Relaxed crystal structures

Sr2IrCu (R3m), relaxed in optB86b-vdW:
{"group": "R3m", "cell": {"a": 4.28, "c": 22.88}, "sites": [["Sr", "3a", 0, 0, 0], ["Sr", "3a", 0, 0, 0.1682], ["Ir", "3a", 0, 0, 0.4173], ["Cu", "3a", 0, 0, 0.7509]]}

Ba2PtZn (R3m), relaxed in optB86b-vdW:
{"group": "R3m", "cell": {"a": 4.519, "c": 24.389}, "sites": [["Ba", "3a", 0, 0, 0], ["Ba", "3a", 0, 0, 0.1695], ["Pt", "3a", 0, 0, 0.4176], ["Zn", "3a", 0, 0, 0.7516]]}

Sr2CuGa (R3m), relaxed in optB86b-vdW:
{"group": "R3m", "cell": {"a": 4.391, "c": 23.153}, "sites": [["Sr", "3a", 0, 0, 0], ["Sr", "3a", 0, 0, 0.1728], ["Cu", "3a", 0, 0, 0.4195], ["Ga", "3a", 0, 0, 0.7529]]}

CuTl2P (R3m), relaxed in optB86b-vdW:
{"group": "R3m", "cell": {"a": 3.968, "c": 21.439}, "sites": [["Cu", "3a", 0, 0, 0], ["Tl", "3a", 0, 0, 0.2355], ["Tl", "3a", 0, 0, 0.4317], ["P", "3a", 0, 0, 0.667]]}

Sr2PtCu (R3m), relaxed in optB86b-vdW:
{"group": "R3m", "cell": {"a": 4.371, "c": 22.615}, "sites": [["Sr", "3a", 0, 0, 0], ["Sr", "3a", 0, 0, 0.1689], ["Pt", "3a", 0, 0, 0.4175], ["Cu", "3a", 0, 0, 0.7514]]}
